Relaxed structures: Fm-3m BaS(100) on Pa-3 MgTe2(100)

5 cells of BaS(100) on 2 of MgTe2(100), with [031] along [011]; the film is strained by −1.4% and −1.4% in the plane and +0.7% along its normal. The learned potential PET-MAD placed the film on the substrate, for up to three pairs of terminations. DFT then relaxed up to 6 Å on each side of the interface, with the rest of the substrate held and the rest of the film rigid, and the same atoms of each slab alone.

The interface (30 Ba, 28 Mg, 30 S and 56 Te atoms), relaxed in r2SCAN+rVV10:
144
Lattice="7.0431 7.0431 0 -7.0431 7.0431 0 0 0 56" pbc="T T F"
Te -0.823 2.591 6.987
Te -2.69 6.107 6.99
Te 4.353 6.107 6.99
Te -0.823 9.634 6.987
Mg -3.384 3.488 8.063
Mg -0.136 7.017 8.067
Mg 6.907 7.017 8.067
Mg -3.384 10.531 8.063
Te 0.804 4.244 8.516
Te -4.318 7.76 8.518
Te 2.725 7.76 8.518
Te 0.804 11.287 8.516
Te -0.826 0.832 10.655
Te -2.698 4.352 10.651
Te 4.345 4.352 10.651
Te -0.826 7.875 10.655
Mg 0.043 3.551 11.336
Mg -3.567 7.072 11.338
Mg 3.476 7.072 11.338
Mg 0.043 10.594 11.336
Te 2.724 2.724 12.176
Te -6.246 6.246 12.176
Te 0.797 6.246 12.176
Te 2.724 9.767 12.176
Te -0.798 2.724 14.103
Te -2.724 6.246 14.103
Te 4.319 6.246 14.103
Te -0.797 9.767 14.103
Mg 0 0 14.9
Mg -3.521 3.522 14.9
Mg 3.522 3.522 14.9
Mg 0 7.043 14.9
Te 0.797 4.319 15.698
Te -4.319 7.841 15.698
Te 2.724 7.841 15.698
Te 0.797 11.362 15.698
Te -0.797 0.798 17.624
Te -2.724 4.319 17.624
Te 4.319 4.319 17.624
Te -0.797 7.841 17.624
Mg 0 3.522 18.422
Mg -3.521 7.043 18.422
Mg 3.521 7.043 18.422
Mg 0 10.565 18.422
Te 2.724 2.724 19.219
Te -6.246 6.246 19.219
Te 0.797 6.246 19.219
Te 2.724 9.767 19.219
Te -0.798 2.724 21.146
Te -2.724 6.246 21.146
Te 4.319 6.246 21.146
Te -0.797 9.767 21.146
Mg 0 0 21.943
Mg -3.521 3.522 21.943
Mg 3.522 3.522 21.943
Mg 0 7.043 21.943
Te 0.797 4.319 22.741
Te -4.319 7.841 22.741
Te 2.724 7.841 22.741
Te 0.797 11.362 22.741
Te -0.797 0.798 24.667
Te -2.724 4.319 24.667
Te 4.319 4.319 24.667
Te -0.797 7.841 24.667
Mg -0.042 3.496 25.525
Mg -3.479 7.02 25.546
Mg 3.571 7.032 25.483
Mg -0.06 10.536 25.538
Te 0.837 6.242 26.223
Te 2.689 9.737 26.181
Te 0.803 13.267 26.223
Te 2.709 2.733 26.253
Te -0.725 2.937 28.309
Te 4.294 6.326 28.307
Te -2.642 6.384 28.401
Te -0.806 9.798 28.474
Mg 0.035 0.199 28.733
Mg -3.538 3.598 28.732
Mg 3.342 3.633 28.872
Mg 0.285 7.071 28.892
Te 0.914 11.639 29.623
Te -4.426 7.991 29.817
Te 2.864 8.104 29.929
Te 0.838 4.527 30.283
S 1.603 5.593 32.886
Ba 4.437 7.008 32.948
S 0.165 1.356 32.992
Ba -1.282 4.163 33.018
Ba -5.451 5.626 32.982
Ba 0.148 8.482 32.955
Ba -4.031 9.757 33.006
S 2.971 9.841 33.023
S -2.565 6.977 33.11
S -1.288 11.233 33.05
S 4.382 7.011 36.142
S 0.191 8.416 36.125
Ba 0.169 1.364 36.169
S -1.215 4.188 36.171
S -5.46 5.603 36.165
Ba 1.583 5.603 36.157
Ba -2.635 7.011 36.196
S -4.067 9.833 36.158
Ba 2.992 9.832 36.175
Ba -1.234 11.241 36.171
S 0.175 1.376 39.381
Ba -1.233 4.193 39.381
Ba -5.459 5.602 39.381
S 1.584 5.602 39.381
S -2.642 7.01 39.381
Ba 4.401 7.011 39.381
Ba 0.175 8.419 39.381
Ba -4.051 9.828 39.381
S 2.993 9.828 39.381
S -1.233 11.236 39.381
Ba 0.175 1.376 42.598
S -1.233 4.193 42.598
S -5.459 5.602 42.598
Ba 1.584 5.602 42.598
Ba -2.642 7.01 42.598
S 4.401 7.011 42.598
S 0.175 8.419 42.598
S -4.051 9.828 42.598
Ba 2.993 9.828 42.598
Ba -1.233 11.236 42.598
S 0.179 1.381 45.828
Ba -1.229 4.197 45.819
Ba -5.455 5.605 45.819
S 1.587 5.607 45.828
S -2.639 7.016 45.828
Ba 4.406 7.014 45.819
Ba 0.18 8.423 45.819
Ba -4.046 9.831 45.819
S 2.996 9.833 45.828
S -1.23 11.242 45.828
Ba 0.181 1.375 48.981
S -1.228 4.194 48.968
S -5.453 5.603 48.968
Ba 1.59 5.601 48.981
Ba -2.636 7.009 48.981
S 4.407 7.011 48.968
S 0.181 8.42 48.968
S -4.045 9.828 48.968
Ba 2.998 9.826 48.981
Ba -1.228 11.235 48.981

The strained slab of Fm-3m BaS(100) alone (30 Ba and 30 S atoms), relaxed in r2SCAN+rVV10:
60
Lattice="7.0431 7.0431 0 -7.0431 7.0431 0 0 0 30.24" pbc="T T F"
S 0.195 1.427 7.142
Ba -1.214 4.242 7.127
Ba -5.439 5.652 7.129
S 1.604 5.654 7.142
S -2.623 7.062 7.142
Ba 4.419 7.058 7.125
Ba 0.195 8.471 7.128
Ba -4.031 9.876 7.129
S 3.012 9.879 7.141
S -1.213 11.288 7.141
Ba 0.188 1.428 10.29
S -1.22 4.247 10.284
S -5.446 5.656 10.285
Ba 1.598 5.654 10.288
Ba -2.627 7.061 10.291
S 4.415 7.065 10.283
S 0.188 8.474 10.284
S -4.037 9.881 10.284
Ba 3.006 9.879 10.29
Ba -1.221 11.289 10.291
S 0.188 1.426 13.514
Ba -1.221 4.244 13.514
Ba -5.447 5.652 13.514
S 1.596 5.652 13.514
S -2.63 7.061 13.514
Ba 4.413 7.061 13.514
Ba 0.188 8.469 13.514
Ba -4.038 9.878 13.514
S 3.005 9.878 13.514
S -1.221 11.287 13.514
Ba 0.188 1.426 16.732
S -1.221 4.244 16.732
S -5.447 5.652 16.732
Ba 1.596 5.652 16.732
Ba -2.63 7.061 16.732
S 4.413 7.061 16.732
S 0.188 8.469 16.732
S -4.038 9.878 16.732
Ba 3.005 9.878 16.732
Ba -1.221 11.287 16.732
S 0.191 1.432 19.962
Ba -1.216 4.247 19.953
Ba -5.442 5.656 19.953
S 1.6 5.657 19.962
S -2.626 7.066 19.962
Ba 4.418 7.064 19.953
Ba 0.192 8.473 19.953
Ba -4.034 9.882 19.953
S 3.008 9.883 19.962
S -1.218 11.292 19.962
Ba 0.193 1.425 23.115
S -1.215 4.244 23.101
S -5.441 5.653 23.101
Ba 1.602 5.651 23.115
Ba -2.624 7.059 23.115
S 4.419 7.061 23.101
S 0.194 8.47 23.101
S -4.032 9.879 23.101
Ba 3.01 9.877 23.115
Ba -1.215 11.285 23.115
